Relaxed structures: P4/nmm LiOH(001) on C2/c SrSiO3(11-1)

6 cells of LiOH(001) on 1 of SrSiO3(11-1), with [100] along [1-10]; the film is strained by +4.1% and +1.3% in the plane and −2.8% along its normal. The learned potential PET-MAD placed the film on the substrate, for up to three pairs of terminations. DFT then relaxed up to 6 Å on each side of the interface, with the rest of the substrate held and the rest of the film rigid, and the same atoms of each slab alone.

The interface (60 H, 60 Li, 132 O, 24 Si and 24 Sr atoms), relaxed in r2SCAN+rVV10:
300
Lattice="7.1017 0 0 -0.0818 10.9422 0 0 0 57.6" pbc="T T F"
O 2.866 5.192 7.274
Si 3.394 6.341 8.202
O 3.139 7.919 8.175
O 5.063 6.262 8.441
Sr 1.751 3.675 8.749
Sr 5.389 8.805 8.802
O 0.516 9.973 9.039
O 6.81 4.489 9.409
Si 6.014 5.825 9.706
O 2.726 5.9 9.725
O 0.778 1.711 9.938
Si 0.359 0.181 10.093
O 6.703 7.186 10.207
O 5.786 0.215 10.326
Sr 1.844 8.245 10.392
Sr 5.508 2.799 10.724
O 3.049 3.68 11.041
O 5.002 5.372 10.961
O 4.089 9.213 10.983
Si 3.348 5.262 11.109
Si 4.751 10.546 11.56
O 0.933 10.626 11.555
O 4.061 0.874 12.122
O 2.963 6.241 12.292
Sr 1.945 1.974 12.475
Sr 5.394 7.397 12.602
O 6.55 2.956 12.826
O 5.778 10.067 12.78
Si 0.339 10.011 12.993
O 0.718 8.472 13.064
Si 6.874 4.065 13.923
O 6.49 5.61 13.852
O 0.755 0.148 14.128
O 1.429 4.017 14.143
Sr 1.819 6.657 14.35
Sr 5.349 1.146 14.448
O 4.256 7.715 14.738
O 3.203 2.249 14.86
Si 2.445 3.549 15.385
O 6.235 3.499 15.359
O 4.216 10.338 15.792
O 3.139 4.88 15.926
Si 3.869 8.786 15.851
O 2.214 8.689 16.044
Sr 1.861 0.386 16.322
Sr 5.371 5.857 16.322
O 1.425 3.025 16.599
O 0.5 6.833 16.717
Si 6.872 2.928 16.792
O 6.525 1.375 16.851
Si 1.194 8.165 17.258
O 4.506 8.214 17.284
O 0.436 9.464 17.783
O 6.485 3.998 17.905
Sr 5.392 10.568 18.195
Sr 1.82 5.056 18.293
O 2.966 0.623 18.515
O 2.211 7.697 18.499
Si 3.867 7.649 18.72
O 4.251 6.104 18.791
O 2.921 3.267 19.55
Si 3.306 1.722 19.621
O 4.962 1.674 19.841
O 4.207 8.748 19.826
Sr 5.352 4.315 20.047
Sr 1.699 9.745 20.145
O 0.688 5.372 20.436
O 6.655 10.849 20.557
O 2.666 1.157 21.056
Si 5.978 1.206 21.083
Si 0.301 6.443 21.548
O 0.648 7.995 21.489
O 6.672 2.537 21.623
O 5.747 6.346 21.741
Sr 1.802 3.514 22.019
Sr 5.312 8.985 22.019
O 4.958 0.682 22.297
O 4.033 4.491 22.415
Si 3.303 0.585 22.49
O 2.874 9.975 22.549
Si 4.727 5.822 22.955
O 0.937 5.872 22.982
O 3.969 7.122 23.481
O 2.916 1.656 23.602
Sr 1.823 8.225 23.893
Sr 5.353 2.713 23.991
O 5.744 5.354 24.197
O 6.417 9.223 24.213
Si 0.298 5.306 24.417
O 0.682 3.761 24.488
O 6.474 0.936 25.218
Si 6.763 10.336 25.31
O 0.64 6.407 25.525
O 1.317 10.276 25.551
Sr 1.778 1.977 25.731
Sr 5.241 7.439 25.816
O 4.214 3.051 26.102
O 3.11 8.547 26.284
Si 2.329 9.829 26.803
O 6.123 9.793 26.751
O 4.124 5.705 27.098
Si 3.798 4.147 27.174
O 3.068 0.228 27.374
O 2.152 4.018 27.366
Sr 5.311 1.212 27.784
Sr 1.72 6.669 27.777
O 1.324 9.301 28.032
O 0.487 2.138 28.135
Si 6.759 9.266 28.196
O 6.377 7.726 28.292
Si 1.12 3.542 28.589
O 4.426 3.641 28.627
O 0.255 4.829 28.903
O 6.419 10.374 29.284
Sr 5.28 5.947 29.446
Sr 1.737 0.513 29.672
O 2.105 3.164 29.874
O 4.127 1.547 30.088
Si 3.758 3.11 30.056
O 2.925 6.635 30.069
H 2.825 5.726 30.389
H 0.247 5.194 30.692
H 6.683 9.572 30.845
H 3.835 10.029 30.934
O 4.193 4.181 31.159
H 6.49 1.716 31.261
O 7 5.484 31.558
O 3.323 9.616 31.64
H 3.807 1.491 31.745
Li 3.246 7.633 31.696
O 6.921 9.266 31.743
O 7.048 1.714 32.05
Li 6.953 7.372 32.214
Li 5.28 5.259 32.376
Li 7.059 3.653 32.541
Li 1.569 5.567 32.475
Li 5.141 9.154 32.54
Li 1.578 9.257 32.475
O 3.503 1.701 32.655
O 4.973 7.19 32.75
Li 6.894 10.872 32.812
Li 3.597 3.535 32.89
Li 1.67 1.826 33.011
O 1.726 7.379 33.005
Li 3.368 10.881 33.186
Li 5.322 1.782 33.292
O 1.725 3.888 33.403
O 5.41 3.791 33.639
H 4.697 7.127 33.672
O 1.497 10.807 33.699
O 5.225 10.71 33.758
H 1.943 7.408 33.943
H 1.633 4.051 34.348
H 5.58 3.981 34.565
H 1.365 10.64 34.635
H 5.403 10.535 34.686
H 0.034 1.732 34.971
H 3.491 1.762 34.965
H 3.526 5.335 34.971
H 7.031 5.489 34.968
H 7.026 9.044 34.966
H 3.502 9.151 34.971
O 3.516 1.778 35.927
O 7.066 1.778 35.927
O 3.488 5.426 35.927
O 7.039 5.426 35.927
O 3.461 9.073 35.927
O 7.012 9.073 35.927
Li 1.74 1.778 36.744
Li 5.291 1.778 36.744
Li 3.502 3.602 36.714
Li 7.053 3.602 36.714
Li 1.713 5.426 36.744
Li 5.264 5.426 36.744
Li 3.475 7.249 36.714
Li 7.025 7.249 36.714
Li 1.685 9.073 36.744
Li 5.236 9.073 36.744
Li 3.447 10.897 36.714
Li 6.998 10.897 36.714
O 1.727 3.602 37.53
O 5.277 3.602 37.53
O 1.699 7.25 37.53
O 5.25 7.25 37.53
O 1.672 10.897 37.53
O 5.223 10.897 37.53
H 1.726 3.601 38.495
H 5.277 3.601 38.495
H 1.699 7.249 38.495
H 5.25 7.249 38.495
H 1.672 10.896 38.495
H 5.223 10.896 38.495
H 3.516 1.778 38.935
H 7.066 1.778 38.935
H 3.488 5.425 38.935
H 7.039 5.425 38.935
H 3.461 9.073 38.935
H 7.012 9.073 38.935
O 3.516 1.778 39.899
O 7.066 1.778 39.899
O 3.488 5.426 39.899
O 7.039 5.426 39.899
O 3.461 9.073 39.899
O 7.012 9.073 39.899
Li 1.74 1.778 40.716
Li 5.291 1.778 40.716
Li 3.502 3.602 40.686
Li 7.053 3.602 40.686
Li 1.713 5.426 40.716
Li 5.264 5.426 40.716
Li 3.475 7.249 40.686
Li 7.025 7.249 40.686
Li 1.685 9.073 40.716
Li 5.236 9.073 40.716
Li 3.447 10.897 40.686
Li 6.998 10.897 40.686
O 1.727 3.602 41.502
O 5.277 3.602 41.502
O 1.699 7.25 41.502
O 5.25 7.25 41.502
O 1.672 10.897 41.502
O 5.223 10.897 41.502
H 1.726 3.601 42.467
H 5.277 3.601 42.467
H 1.699 7.249 42.467
H 5.25 7.249 42.467
H 1.672 10.896 42.467
H 5.223 10.896 42.467
H 3.516 1.778 42.908
H 7.066 1.778 42.908
H 3.488 5.425 42.908
H 7.039 5.425 42.908
H 3.461 9.073 42.908
H 7.012 9.073 42.908
O 3.516 1.778 43.872
O 7.066 1.778 43.872
O 3.488 5.426 43.872
O 7.039 5.426 43.872
O 3.461 9.073 43.872
O 7.012 9.073 43.872
Li 1.74 1.778 44.688
Li 5.291 1.778 44.688
Li 3.502 3.602 44.658
Li 7.053 3.602 44.658
Li 1.713 5.426 44.688
Li 5.264 5.426 44.688
Li 3.475 7.249 44.658
Li 7.025 7.249 44.658
Li 1.685 9.073 44.688
Li 5.236 9.073 44.688
Li 3.447 10.897 44.658
Li 6.998 10.897 44.658
O 1.727 3.602 45.474
O 5.277 3.602 45.474
O 1.699 7.25 45.474
O 5.25 7.25 45.474
O 1.672 10.897 45.474
O 5.223 10.897 45.474
H 1.718 3.595 46.434
H 5.269 3.595 46.434
H 1.69 7.243 46.434
H 5.241 7.243 46.434
H 1.663 10.89 46.434
H 5.214 10.89 46.434
H 3.51 1.759 46.863
H 7.061 1.759 46.863
H 3.483 5.407 46.863
H 7.034 5.407 46.863
H 3.455 9.054 46.863
H 7.006 9.054 46.863
O 3.523 1.77 47.822
O 7.073 1.77 47.822
O 3.495 5.418 47.822
O 7.046 5.418 47.822
O 3.468 9.065 47.822
O 7.019 9.065 47.822
Li 1.745 1.77 48.644
Li 5.296 1.77 48.644
Li 3.507 3.594 48.606
Li 7.058 3.594 48.606
Li 1.718 5.417 48.644
Li 5.269 5.417 48.644
Li 3.479 7.241 48.606
Li 7.03 7.241 48.606
Li 1.691 9.065 48.644
Li 5.241 9.065 48.644
Li 3.452 10.888 48.606
Li 7.003 10.888 48.606
O 1.733 3.593 49.428
O 5.284 3.593 49.428
O 1.706 7.24 49.428
O 5.257 7.24 49.428
O 1.679 10.887 49.428
O 5.23 10.887 49.428
H 1.728 3.589 50.386
H 5.278 3.589 50.386
H 1.7 7.237 50.386
H 5.251 7.237 50.386
H 1.673 10.884 50.386
H 5.224 10.884 50.386

The strained slab of P4/nmm LiOH(001) alone (60 H, 60 Li and 60 O atoms), relaxed in r2SCAN+rVV10:
180
Lattice="7.1017 0 0 -0.0818 10.9422 0 0 0 33.6" pbc="T T F"
H 3.49 1.939 7.094
H 7.042 1.936 7.095
H 3.466 5.584 7.095
H 7.012 5.582 7.093
H 3.431 9.228 7.094
H 6.994 9.235 7.094
O 3.491 1.938 8.053
O 7.042 1.938 8.053
O 3.464 5.585 8.053
O 7.014 5.585 8.052
O 3.435 9.232 8.053
O 6.988 9.233 8.053
Li 3.504 0.114 8.83
Li 7.056 0.114 8.834
Li 3.477 3.762 8.833
Li 7.028 3.761 8.832
Li 3.45 7.409 8.834
Li 7.001 7.409 8.831
Li 1.715 1.939 8.874
Li 5.266 1.938 8.873
Li 1.688 5.586 8.872
Li 5.239 5.586 8.875
Li 1.661 9.233 8.877
Li 5.212 9.233 8.87
O 1.73 0.116 9.657
O 5.28 0.114 9.655
O 1.703 3.763 9.656
O 5.254 3.762 9.656
O 1.675 7.409 9.656
O 5.227 7.41 9.655
H 1.726 0.112 10.618
H 5.271 0.108 10.616
H 1.694 3.759 10.617
H 5.248 3.756 10.617
H 1.667 7.401 10.617
H 5.221 7.407 10.616
H 3.484 1.929 11.069
H 7.036 1.927 11.069
H 3.459 5.574 11.069
H 7.008 5.575 11.069
H 3.43 9.222 11.069
H 6.981 9.223 11.069
O 3.491 1.933 12.03
O 7.042 1.933 12.03
O 3.464 5.58 12.03
O 7.015 5.58 12.03
O 3.437 9.228 12.03
O 6.988 9.228 12.03
Li 3.505 0.109 12.816
Li 7.056 0.109 12.816
Li 1.716 1.933 12.847
Li 5.266 1.933 12.847
Li 3.478 3.757 12.816
Li 7.028 3.757 12.816
Li 1.688 5.58 12.847
Li 5.239 5.58 12.847
Li 3.45 7.404 12.816
Li 7.001 7.404 12.816
Li 1.661 9.228 12.847
Li 5.212 9.228 12.847
O 1.729 0.11 13.633
O 5.28 0.11 13.633
O 1.702 3.757 13.633
O 5.253 3.757 13.633
O 1.675 7.404 13.633
O 5.226 7.404 13.633
H 1.729 0.109 14.597
H 5.28 0.109 14.597
H 1.702 3.756 14.597
H 5.253 3.756 14.597
H 1.674 7.404 14.597
H 5.225 7.404 14.597
H 3.491 1.933 15.038
H 7.042 1.933 15.038
H 3.464 5.58 15.038
H 7.015 5.58 15.038
H 3.437 9.227 15.038
H 6.988 9.227 15.038
O 3.491 1.933 16.002
O 7.042 1.933 16.002
O 3.464 5.58 16.002
O 7.015 5.58 16.002
O 3.437 9.228 16.002
O 6.988 9.228 16.002
Li 3.505 0.109 16.788
Li 7.056 0.109 16.788
Li 1.716 1.933 16.819
Li 5.266 1.933 16.819
Li 3.478 3.757 16.788
Li 7.028 3.757 16.788
Li 1.688 5.58 16.819
Li 5.239 5.58 16.819
Li 3.45 7.404 16.788
Li 7.001 7.404 16.788
Li 1.661 9.228 16.819
Li 5.212 9.228 16.819
O 1.729 0.11 17.605
O 5.28 0.11 17.605
O 1.702 3.757 17.605
O 5.253 3.757 17.605
O 1.675 7.404 17.605
O 5.226 7.404 17.605
H 1.729 0.109 18.569
H 5.28 0.109 18.569
H 1.702 3.756 18.569
H 5.253 3.756 18.569
H 1.674 7.404 18.569
H 5.225 7.404 18.569
H 3.491 1.933 19.01
H 7.042 1.933 19.01
H 3.464 5.58 19.01
H 7.015 5.58 19.01
H 3.437 9.227 19.01
H 6.988 9.227 19.01
O 3.491 1.933 19.974
O 7.042 1.933 19.974
O 3.464 5.58 19.974
O 7.015 5.58 19.974
O 3.437 9.228 19.974
O 6.988 9.228 19.974
Li 3.505 0.109 20.761
Li 7.056 0.109 20.761
Li 1.716 1.933 20.791
Li 5.266 1.933 20.791
Li 3.478 3.757 20.761
Li 7.028 3.757 20.761
Li 1.688 5.58 20.791
Li 5.239 5.58 20.791
Li 3.45 7.404 20.761
Li 7.001 7.404 20.761
Li 1.661 9.228 20.791
Li 5.212 9.228 20.791
O 1.729 0.11 21.577
O 5.28 0.11 21.577
O 1.702 3.757 21.577
O 5.253 3.757 21.577
O 1.675 7.404 21.577
O 5.226 7.404 21.577
H 1.721 0.102 22.536
H 5.271 0.102 22.536
H 1.693 3.75 22.536
H 5.244 3.75 22.536
H 1.666 7.397 22.536
H 5.217 7.397 22.536
H 3.486 1.914 22.965
H 7.036 1.914 22.965
H 3.458 5.561 22.965
H 7.009 5.561 22.965
H 3.431 9.209 22.965
H 6.982 9.209 22.965
O 3.498 1.925 23.925
O 7.049 1.925 23.925
O 3.471 5.572 23.925
O 7.022 5.572 23.925
O 3.444 9.22 23.925
O 6.995 9.22 23.925
Li 3.509 0.101 24.709
Li 7.06 0.101 24.709
Li 1.721 1.924 24.746
Li 5.272 1.924 24.746
Li 3.482 3.748 24.709
Li 7.033 3.748 24.709
Li 1.694 5.572 24.746
Li 5.244 5.572 24.746
Li 3.455 7.396 24.709
Li 7.006 7.396 24.709
Li 1.666 9.219 24.746
Li 5.217 9.219 24.746
O 1.736 0.1 25.53
O 5.287 0.1 25.53
O 1.709 3.747 25.53
O 5.26 3.747 25.53
O 1.682 7.395 25.53
O 5.232 7.395 25.53
H 1.73 0.096 26.488
H 5.281 0.096 26.488
H 1.703 3.744 26.488
H 5.254 3.744 26.488
H 1.676 7.391 26.488
H 5.227 7.391 26.488
